Relaxed point defects in Sr3Ga2O6 (I4/mmm)

Each is one defect in a periodic cell, named by the atoms that it adds and removes. Nearby atoms may have rearranged, and its site needn't be the most stable one. Unless it was free, the lattice is the bulk crystal's, which may come from another functional.

One interstitial Ni atom (Ga18NiO54Sr27, charge +1, atomic moments summing to 1 μB), loosely relaxed in r2SCAN:
100
Lattice="11.5524 0 0 0 11.5524 0 5.7762 5.7762 10.084" pbc="T T T"
Sr 7.228 7.226 -0.001
O 9.575 7.707 1.524
O 7.714 9.57 1.516
O 3.852 1.911 1.729
O 11.559 1.924 1.682
O 7.726 1.962 1.721
O 1.917 3.846 1.729
O 5.759 3.832 1.676
O 9.657 3.882 1.673
O 3.837 5.756 1.674
O 11.577 5.82 1.706
O 1.965 7.722 1.722
O 3.885 9.655 1.677
O 1.925 11.554 1.681
O 5.826 11.57 1.704
O 7.67 5.715 1.805
O 5.717 7.67 1.808
O 11.586 9.618 1.758
O 9.622 11.584 1.757
Ga 1.925 1.92 2.091
Ga 5.782 1.935 2.102
Ga 9.654 1.963 2.101
Ga 1.94 5.777 2.104
Ga 9.645 5.784 2.063
Ga 5.787 9.642 2.065
Ga 1.965 9.65 2.102
Ga 9.686 9.684 2.093
Ga 5.709 5.705 2.169
Sr 3.822 3.817 3.697
Sr 7.72 3.855 3.671
Sr 11.568 3.869 3.672
Sr 3.851 7.714 3.671
Sr 7.707 7.706 3.65
Sr 11.583 7.708 3.662
Sr 3.873 11.57 3.672
Sr 7.714 11.575 3.664
Sr 11.581 11.581 3.652
O 9.667 5.857 3.931
O 9.571 9.567 3.932
O 5.858 9.667 3.933
O 5.709 5.709 4.014
O 13.495 5.79 3.972
O 13.546 9.661 3.968
O 5.799 13.49 3.971
O 9.656 13.545 3.967
O 13.462 13.461 3.968
O 3.797 3.789 6.15
O 7.771 3.879 6.111
O 11.636 3.89 6.145
O 7.686 7.682 6.111
O 11.572 7.713 6.105
O 3.89 7.767 6.111
O 11.488 11.481 6.064
O 3.893 11.632 6.145
O 7.719 11.571 6.106
Sr 5.808 5.801 6.425
Sr 9.648 5.792 6.402
Sr 13.491 5.803 6.416
Sr 5.799 9.649 6.405
Sr 9.597 9.593 6.381
Sr 13.496 9.624 6.408
Sr 5.804 13.485 6.416
Sr 9.634 13.492 6.406
Sr 13.482 13.479 6.431
Ga 11.485 11.482 7.908
Ga 7.702 7.699 7.987
Ga 11.559 7.712 7.974
Ga 15.429 7.735 7.977
Ga 7.715 11.556 7.975
Ga 15.421 11.559 8.013
Ga 7.739 15.427 7.977
Ga 11.563 15.416 8.013
Ga 15.466 15.461 7.989
O 15.399 5.806 8.322
O 9.629 7.689 8.348
O 7.693 9.626 8.349
O 13.449 11.491 8.272
O 11.494 13.443 8.274
O 5.811 15.394 8.324
O 7.703 5.78 8.396
O 11.6 5.794 8.372
O 5.782 7.699 8.396
O 13.501 7.736 8.356
O 11.537 9.609 8.401
O 15.434 9.656 8.401
O 9.612 11.532 8.402
O 5.797 11.598 8.374
O 7.741 13.499 8.357
O 9.66 15.43 8.402
O 15.351 13.486 8.561
O 13.488 15.347 8.553
Sr 9.642 5.796 10.081
Sr 13.482 5.861 10.08
Sr 5.799 9.639 10.081
Sr 9.613 9.609 10.081
Sr 13.487 9.573 10.08
Sr 5.866 13.478 10.082
Sr 9.576 13.484 10.081
Ni 14.661 14.656 10.08
Sr 5.776 17.325 10.081

One interstitial Ni atom (Ga18NiO54Sr27, charge +3, atomic moments summing to 1 μB), loosely relaxed in r2SCAN:
100
Lattice="11.5524 0 0 0 11.5524 0 5.7762 5.7762 10.084" pbc="T T T"
O 1.878 3.848 1.622
O 5.824 3.848 1.623
O 3.85 5.727 1.637
O 3.851 9.679 1.636
O 1.88 11.56 1.623
O 5.823 11.56 1.624
O 3.852 1.929 1.7
O 7.737 1.927 1.656
O 11.519 1.926 1.651
O 7.772 5.87 1.709
O 11.482 5.868 1.711
O 1.989 7.703 1.653
O 5.712 7.703 1.651
O 7.772 9.536 1.708
O 11.483 9.54 1.71
O 9.627 3.873 1.846
O 9.626 11.534 1.845
Ga 1.913 1.928 2.037
Ga 5.792 1.93 2.041
Ga 1.953 5.719 2.013
Ga 5.746 5.719 2.01
Ga 1.955 9.688 2.01
Ga 5.747 9.689 2.009
Ga 9.628 1.926 2.138
Ga 9.627 5.723 2.232
Ga 9.626 9.685 2.23
O 9.63 7.704 2.631
Sr 3.849 7.704 3.585
Sr 7.208 7.703 3.586
Sr 12.045 7.705 3.589
Sr 3.848 3.82 3.657
Sr 7.661 3.809 3.696
Sr 11.596 3.804 3.695
Sr 3.853 11.588 3.655
Sr 7.657 11.599 3.695
Sr 11.596 11.601 3.693
O 5.725 5.731 3.894
O 13.526 5.731 3.895
O 5.726 9.675 3.893
O 13.527 9.679 3.893
O 5.808 13.484 3.914
O 13.446 13.479 3.911
O 9.628 13.479 3.998
O 9.624 5.803 4.167
O 9.623 9.604 4.166
Ni 9.622 7.703 4.486
O 8.063 7.702 5.93
O 11.211 7.703 5.937
O 3.845 7.702 6.008
O 3.852 3.829 6.142
O 7.666 3.802 6.133
O 11.588 3.802 6.13
O 3.851 11.573 6.139
O 7.666 11.6 6.128
O 11.59 11.6 6.127
Sr 5.749 5.7 6.404
Sr 13.505 5.7 6.402
Sr 5.749 9.705 6.402
Sr 13.505 9.701 6.401
Sr 5.768 13.477 6.397
Sr 9.625 13.478 6.427
Sr 13.488 13.479 6.394
Sr 9.63 5.612 6.564
Sr 9.629 9.792 6.563
Ga 7.759 7.703 7.883
Ga 11.498 7.701 7.884
Ga 15.403 7.703 7.868
Ga 7.677 11.572 7.997
Ga 11.577 11.573 7.996
Ga 15.402 11.57 8.015
Ga 7.679 15.383 8.003
Ga 11.576 15.382 7.999
Ga 15.401 15.385 8.02
O 5.838 7.703 8.138
O 13.418 7.702 8.151
O 7.698 5.779 8.31
O 11.559 5.777 8.312
O 7.698 9.625 8.31
O 11.558 9.627 8.31
O 15.403 5.818 8.358
O 9.628 7.702 8.389
O 15.403 9.587 8.358
O 5.758 11.542 8.397
O 13.495 11.542 8.396
O 9.627 11.577 8.376
O 7.667 13.477 8.41
O 11.586 13.477 8.407
O 5.759 15.413 8.4
O 9.627 15.378 8.381
O 13.494 15.413 8.399
O 15.403 13.477 8.49
Sr 9.629 5.798 10.045
Sr 13.503 5.797 10.047
Sr 17.304 5.797 10.045
Sr 9.628 9.609 10.044
Sr 13.503 9.609 10.046
Sr 17.303 9.61 10.046
Sr 5.817 13.478 10.045
Sr 9.627 13.477 10.041
Sr 13.435 13.477 10.043

One interstitial Fe atom (FeGa18O54Sr27, charge +2, atomic moments summing to 3.8 μB), relaxed in r2SCAN:
100
Lattice="11.5524 0 0 0 11.5524 0 5.7762 5.7762 10.084" pbc="T T T"
Sr 3.851 0.019 0.002
Sr 3.851 3.835 0.001
O 3.852 1.927 1.72
O 7.742 1.926 1.681
O 11.516 1.927 1.68
O 1.91 3.827 1.668
O 5.792 3.828 1.666
O 3.849 5.737 1.664
O 7.687 5.789 1.732
O 11.564 5.788 1.731
O 1.967 7.701 1.672
O 5.732 7.701 1.673
O 9.627 7.703 1.702
O 7.687 9.616 1.732
O 11.564 9.616 1.733
O 3.849 9.667 1.664
O 1.91 11.576 1.67
O 5.792 11.576 1.669
O 9.627 3.906 1.829
O 9.627 11.498 1.827
Ga 1.923 1.926 2.076
Ga 5.783 1.927 2.073
Ga 9.629 1.925 2.136
Ga 1.956 5.729 2.052
Ga 5.742 5.73 2.053
Ga 9.625 5.817 2.137
Ga 9.625 9.588 2.137
Ga 1.957 9.672 2.053
Ga 5.742 9.672 2.054
Sr 7.418 7.701 3.48
Sr 11.836 7.701 3.477
Sr 3.847 7.702 3.64
Sr 3.852 3.84 3.667
Sr 7.673 3.833 3.671
Sr 11.579 3.83 3.671
Sr 3.852 11.564 3.667
Sr 7.674 11.572 3.671
Sr 11.579 11.575 3.672
O 5.74 5.767 3.932
O 13.51 5.765 3.932
O 5.741 9.638 3.933
O 13.51 9.639 3.932
O 5.802 13.48 3.946
O 13.453 13.48 3.948
O 9.627 13.48 3.999
O 9.625 5.952 4.063
O 9.625 9.453 4.063
Fe 9.63 7.704 5.041
O 7.879 7.701 6.016
O 11.379 7.703 6.018
O 7.693 3.817 6.147
O 11.566 3.819 6.147
O 3.851 3.876 6.129
O 3.853 7.699 6.079
O 3.852 11.527 6.131
O 7.692 11.588 6.147
O 11.566 11.586 6.148
Sr 5.759 5.747 6.406
Sr 13.498 5.751 6.407
Sr 5.757 9.656 6.408
Sr 13.5 9.653 6.407
Sr 5.766 13.479 6.41
Sr 9.631 13.479 6.439
Sr 13.489 13.478 6.41
Sr 9.628 5.494 6.599
Sr 9.628 9.913 6.601
Ga 7.743 7.703 7.941
Ga 11.514 7.703 7.943
Ga 15.405 7.7 7.942
Ga 15.405 11.547 8.003
Ga 7.658 11.588 8.026
Ga 11.6 11.588 8.027
Ga 7.659 15.372 8.026
Ga 11.601 15.373 8.027
Ga 15.405 15.407 8.001
O 7.715 5.764 8.347
O 11.542 5.765 8.347
O 5.832 7.702 8.25
O 13.424 7.702 8.251
O 7.714 9.642 8.346
O 11.542 9.642 8.347
O 15.404 5.814 8.397
O 9.629 7.703 8.377
O 15.404 9.588 8.397
O 5.754 11.538 8.409
O 13.503 11.537 8.411
O 9.628 11.598 8.406
O 7.663 13.48 8.415
O 11.594 13.48 8.415
O 15.404 13.478 8.356
O 5.755 15.42 8.409
O 9.63 15.361 8.406
O 13.503 15.419 8.409
Sr 13.492 5.79 10.081
Sr 17.316 5.791 10.081
Sr 13.493 9.614 10.081
Sr 17.315 9.614 10.08
Sr 9.626 13.479 10.082
Sr 13.496 13.479 10.078
Sr 17.31 13.479 10.076

One interstitial Fe atom (FeGa18O54Sr27, charge +4, atomic moments summing to 3.8 μB), loosely relaxed in r2SCAN:
100
Lattice="11.5524 0 0 0 11.5524 0 5.7762 5.7762 10.084" pbc="T T T"
Sr 3.852 0.013 0.015
Sr 3.852 3.84 0.015
O 9.626 7.703 1.645
O 3.854 1.926 1.73
O 7.75 1.928 1.674
O 11.512 1.924 1.674
O 1.904 3.827 1.668
O 5.798 3.828 1.669
O 3.849 5.737 1.673
O 7.694 5.789 1.736
O 11.558 5.789 1.735
O 1.965 7.7 1.661
O 5.734 7.701 1.66
O 7.693 9.615 1.735
O 11.558 9.615 1.735
O 3.85 9.665 1.674
O 1.907 11.575 1.67
O 5.799 11.575 1.67
O 9.629 3.919 1.865
O 9.624 11.486 1.864
Ga 1.927 1.925 2.075
Ga 5.782 1.926 2.072
Ga 1.958 5.728 2.055
Ga 5.74 5.73 2.052
Ga 9.625 5.832 2.102
Ga 9.625 9.575 2.1
Ga 1.958 9.671 2.053
Ga 5.74 9.672 2.055
Ga 9.631 1.926 2.151
Sr 7.378 7.701 3.461
Sr 11.871 7.701 3.46
Sr 3.85 7.702 3.646
Sr 3.85 3.835 3.675
Sr 7.663 3.824 3.678
Sr 11.593 3.825 3.678
Sr 3.854 11.568 3.675
Sr 7.662 11.582 3.678
Sr 11.59 11.581 3.677
O 5.75 5.771 3.931
O 13.501 5.772 3.933
O 5.752 9.632 3.934
O 13.5 9.634 3.932
O 5.818 13.48 3.943
O 13.437 13.477 3.945
O 9.624 6.104 4.047
O 9.625 9.304 4.045
O 9.628 13.48 4.006
Fe 9.625 7.705 5.039
O 8.026 7.703 6.033
O 11.226 7.704 6.032
O 7.699 3.827 6.149
O 11.559 3.829 6.147
O 3.854 3.891 6.134
O 3.853 7.698 6.071
O 3.851 11.511 6.135
O 7.699 11.577 6.146
O 11.562 11.577 6.148
Sr 5.752 5.738 6.402
Sr 13.505 5.736 6.402
Sr 5.749 9.668 6.402
Sr 13.507 9.664 6.403
Sr 5.764 13.475 6.403
Sr 9.63 13.478 6.432
Sr 13.494 13.481 6.404
Sr 9.627 5.457 6.617
Sr 9.628 9.951 6.619
Ga 15.403 7.699 7.926
Ga 7.754 7.705 7.978
Ga 11.498 7.706 7.977
Ga 15.405 11.549 8.006
Ga 7.658 11.59 8.024
Ga 11.6 11.59 8.028
Ga 7.66 15.371 8.027
Ga 11.602 15.372 8.026
Ga 15.405 15.403 8.004
O 5.843 7.705 8.214
O 13.41 7.7 8.213
O 7.716 5.772 8.344
O 11.54 5.773 8.343
O 7.715 9.637 8.343
O 11.541 9.637 8.343
O 15.405 13.477 8.347
O 15.406 5.818 8.404
O 9.626 7.705 8.434
O 15.402 9.581 8.403
O 5.755 11.532 8.408
O 13.502 11.534 8.409
O 9.629 11.596 8.419
O 7.665 13.48 8.406
O 11.592 13.481 8.405
O 5.756 15.423 8.408
O 9.63 15.364 8.418
O 13.503 15.426 8.41
Sr 13.492 5.791 10.079
Sr 17.316 5.79 10.08
Sr 13.493 9.614 10.08
Sr 17.315 9.614 10.08
Sr 5.764 13.477 10.062
Sr 9.627 13.479 10.081
Sr 13.49 13.479 10.062

One interstitial Fe atom (FeGa18O54Sr27, atomic moments summing to 3.8 μB), relaxed in r2SCAN:
100
Lattice="11.5524 0 0 0 11.5524 0 5.7762 5.7762 10.084" pbc="T T T"
Sr 3.851 0.018 0.008
Sr 3.852 3.835 0.008
O 3.854 1.926 1.734
O 7.727 1.925 1.696
O 11.53 1.926 1.699
O 1.913 3.83 1.68
O 5.792 3.831 1.678
O 3.851 5.742 1.671
O 7.694 5.786 1.737
O 11.558 5.786 1.739
O 1.962 7.703 1.677
O 5.74 7.704 1.674
O 9.627 7.703 1.699
O 7.695 9.618 1.737
O 11.558 9.617 1.738
O 3.85 9.661 1.673
O 1.913 11.575 1.679
O 5.791 11.575 1.68
O 9.627 3.894 1.835
O 9.628 11.51 1.834
Ga 1.953 5.736 2.032
Ga 5.749 5.737 2.031
Ga 1.952 9.668 2.034
Ga 5.748 9.669 2.03
Ga 1.925 1.926 2.069
Ga 5.783 1.927 2.068
Ga 9.628 1.925 2.12
Ga 9.626 5.814 2.122
Ga 9.626 9.591 2.121
Sr 7.42 7.702 3.471
Sr 11.828 7.702 3.475
Sr 3.853 7.701 3.627
Sr 3.851 3.842 3.655
Sr 7.68 3.832 3.662
Sr 11.575 3.835 3.66
Sr 3.85 11.565 3.657
Sr 7.678 11.571 3.662
Sr 11.579 11.568 3.662
O 5.747 5.766 3.931
O 13.509 5.769 3.932
O 5.745 9.637 3.931
O 13.51 9.634 3.933
O 5.803 13.48 3.957
O 9.629 13.476 4.003
O 13.452 13.479 3.958
O 9.626 5.955 4.063
O 9.626 9.451 4.062
Fe 9.626 7.702 5.04
O 7.88 7.705 6.015
O 11.376 7.703 6.017
O 7.693 3.821 6.145
O 11.564 3.821 6.144
O 3.852 3.877 6.12
O 3.85 7.702 6.077
O 3.85 11.526 6.122
O 7.695 11.584 6.148
O 11.561 11.584 6.146
Sr 5.76 5.754 6.416
Sr 13.497 5.753 6.418
Sr 5.76 9.651 6.417
Sr 13.495 9.652 6.417
Sr 5.767 13.476 6.423
Sr 13.489 13.477 6.423
Sr 9.628 13.48 6.451
Sr 9.629 5.497 6.606
Sr 9.629 9.906 6.606
Ga 7.739 7.703 7.957
Ga 11.516 7.704 7.958
Ga 15.404 7.701 7.96
Ga 15.402 11.548 8.011
Ga 7.661 11.582 8.048
Ga 11.594 11.581 8.045
Ga 7.663 15.378 8.043
Ga 11.595 15.377 8.043
Ga 15.404 15.406 8.009
O 5.82 7.703 8.244
O 13.436 7.704 8.245
O 7.712 5.771 8.341
O 11.544 5.771 8.34
O 7.712 9.635 8.341
O 11.542 9.635 8.341
O 15.403 13.477 8.344
O 15.403 5.799 8.382
O 9.628 7.703 8.38
O 15.404 9.602 8.382
O 5.754 11.539 8.399
O 13.499 11.539 8.401
O 9.628 11.592 8.402
O 7.668 13.48 8.407
O 11.587 13.479 8.406
O 5.756 15.418 8.399
O 9.63 15.369 8.403
O 13.5 15.418 8.399
Sr 13.495 5.793 10.08
Sr 17.313 5.792 10.082
Sr 13.495 9.611 10.081
Sr 17.313 9.612 10.082
Sr 9.626 13.479 10.082
Sr 13.495 13.478 10.071
Sr 17.312 13.478 10.071

One interstitial Fe atom (FeGa18O54Sr27, charge +1, atomic moments summing to 3.2 μB), relaxed in r2SCAN:
100
Lattice="11.5524 0 0 0 11.5524 0 5.7762 5.7762 10.084" pbc="T T T"
Sr 3.851 0.021 0.009
Sr 3.852 3.833 0.008
O 3.854 1.926 1.73
O 7.732 1.925 1.687
O 11.525 1.926 1.69
O 1.911 3.829 1.675
O 5.793 3.83 1.675
O 3.85 5.741 1.668
O 7.691 5.788 1.734
O 11.56 5.789 1.734
O 1.964 7.702 1.677
O 5.737 7.703 1.674
O 9.626 7.703 1.695
O 7.691 9.616 1.735
O 11.561 9.614 1.733
O 3.85 9.663 1.669
O 1.911 11.574 1.674
O 5.792 11.573 1.676
O 9.627 3.897 1.834
O 9.627 11.506 1.831
Ga 1.953 5.734 2.044
Ga 5.746 5.735 2.043
Ga 1.953 9.669 2.044
Ga 5.746 9.668 2.044
Ga 1.924 1.925 2.072
Ga 5.783 1.926 2.07
Ga 9.628 1.924 2.127
Ga 9.626 5.816 2.126
Ga 9.625 9.589 2.126
Sr 7.418 7.702 3.475
Sr 11.828 7.702 3.477
Sr 3.853 7.701 3.634
Sr 3.849 3.839 3.658
Sr 7.678 3.832 3.665
Sr 11.578 3.839 3.664
Sr 3.849 11.566 3.66
Sr 7.678 11.572 3.667
Sr 11.577 11.565 3.665
O 5.745 5.767 3.933
O 13.51 5.772 3.933
O 5.744 9.637 3.934
O 13.51 9.634 3.934
O 5.805 13.479 3.952
O 9.63 13.478 3.999
O 13.446 13.478 3.954
O 9.625 5.957 4.06
O 9.626 9.447 4.059
Fe 9.626 7.7 5.039
O 7.885 7.706 6.019
O 11.374 7.702 6.02
O 7.695 3.821 6.145
O 11.562 3.82 6.145
O 3.853 3.88 6.124
O 3.849 7.701 6.08
O 3.851 11.522 6.126
O 7.697 11.584 6.146
O 11.561 11.587 6.145
Sr 5.761 5.754 6.414
Sr 13.495 5.751 6.413
Sr 5.762 9.652 6.415
Sr 13.492 9.652 6.413
Sr 5.766 13.475 6.418
Sr 9.627 13.479 6.444
Sr 13.492 13.479 6.419
Sr 9.629 5.497 6.604
Sr 9.63 9.906 6.602
Ga 7.741 7.705 7.952
Ga 11.515 7.704 7.952
Ga 15.404 7.701 7.953
Ga 15.404 11.548 8.008
Ga 7.662 11.584 8.036
Ga 11.596 11.583 8.035
Ga 7.663 15.377 8.034
Ga 11.598 15.376 8.034
Ga 15.405 15.407 8.005
O 5.823 7.703 8.245
O 13.431 7.703 8.247
O 7.715 5.769 8.344
O 11.541 5.768 8.345
O 7.715 9.639 8.346
O 11.541 9.638 8.345
O 15.404 13.478 8.348
O 15.404 5.804 8.389
O 9.628 7.703 8.384
O 15.404 9.597 8.39
O 5.756 11.538 8.403
O 13.5 11.538 8.405
O 9.629 11.594 8.403
O 7.667 13.481 8.411
O 11.589 13.479 8.41
O 5.757 15.42 8.402
O 9.631 15.366 8.403
O 13.501 15.419 8.404
Sr 13.492 5.791 10.081
Sr 17.315 5.79 10.082
Sr 13.492 9.613 10.081
Sr 17.315 9.615 10.081
Sr 9.626 13.478 10.082
Sr 13.498 13.479 10.071
Sr 17.309 13.478 10.071

One interstitial Fe atom (FeGa18O54Sr27, charge +3, atomic moments summing to 4.7 μB), loosely relaxed in r2SCAN:
100
Lattice="11.5524 0 0 0 11.5524 0 5.7762 5.7762 10.084" pbc="T T T"
Sr 3.852 0.011 0.018
Sr 3.852 3.842 0.018
O 9.627 7.703 1.647
O 3.854 1.927 1.73
O 7.753 1.926 1.671
O 11.506 1.926 1.673
O 1.905 3.827 1.669
O 5.799 3.828 1.669
O 3.849 5.735 1.677
O 7.691 5.792 1.736
O 11.56 5.791 1.736
O 1.97 7.701 1.661
O 5.73 7.702 1.661
O 7.691 9.613 1.735
O 11.561 9.613 1.735
O 3.85 9.669 1.678
O 1.906 11.577 1.671
O 5.798 11.577 1.671
O 9.627 3.925 1.873
O 9.627 11.479 1.869
Ga 1.928 1.927 2.07
Ga 5.782 1.927 2.068
Ga 9.63 1.925 2.147
Ga 1.96 5.725 2.052
Ga 5.738 5.727 2.051
Ga 9.625 5.832 2.097
Ga 9.626 9.574 2.094
Ga 1.961 9.676 2.052
Ga 5.738 9.677 2.051
Sr 7.388 7.702 3.447
Sr 11.861 7.702 3.446
Sr 3.85 7.699 3.639
Sr 3.849 3.842 3.672
Sr 7.658 3.816 3.668
Sr 11.6 3.817 3.668
Sr 3.854 11.565 3.671
Sr 7.654 11.587 3.668
Sr 11.601 11.586 3.668
O 5.754 5.772 3.932
O 13.497 5.774 3.933
O 5.753 9.63 3.933
O 13.5 9.631 3.933
O 5.809 13.481 3.942
O 13.448 13.479 3.944
O 9.624 9.307 4.05
O 9.629 13.477 4.005
O 9.624 6.104 4.052
Fe 9.624 7.706 5.039
O 8.024 7.703 6.029
O 11.226 7.703 6.027
O 7.7 3.829 6.146
O 11.559 3.831 6.147
O 3.854 3.879 6.135
O 3.852 7.7 6.072
O 3.852 11.519 6.135
O 7.702 11.575 6.146
O 11.558 11.576 6.147
Sr 5.743 5.731 6.41
Sr 13.514 5.728 6.41
Sr 5.744 9.674 6.41
Sr 13.511 9.675 6.41
Sr 5.768 13.475 6.407
Sr 9.629 13.481 6.439
Sr 13.49 13.478 6.407
Sr 9.629 5.466 6.632
Sr 9.629 9.94 6.634
Ga 15.405 7.699 7.931
Ga 7.755 7.704 7.984
Ga 11.497 7.705 7.982
Ga 15.404 11.549 8.009
Ga 7.654 11.591 8.027
Ga 11.604 11.592 8.029
Ga 7.655 15.368 8.028
Ga 11.604 15.37 8.028
Ga 15.404 15.402 8.008
O 5.85 7.702 8.208
O 13.404 7.702 8.204
O 7.718 5.768 8.343
O 11.539 5.77 8.343
O 7.716 9.639 8.344
O 11.539 9.639 8.344
O 15.404 13.477 8.348
O 15.404 5.823 8.406
O 9.626 7.704 8.431
O 15.404 9.577 8.405
O 5.753 11.532 8.408
O 13.503 11.532 8.41
O 9.629 11.599 8.418
O 7.662 13.479 8.402
O 11.596 13.48 8.401
O 5.754 15.424 8.407
O 9.63 15.36 8.418
O 13.503 15.424 8.409
Sr 13.492 5.791 10.081
Sr 17.316 5.79 10.081
Sr 13.493 9.613 10.081
Sr 17.315 9.614 10.081
Sr 5.766 13.478 10.06
Sr 9.627 13.479 10.081
Sr 13.488 13.478 10.061
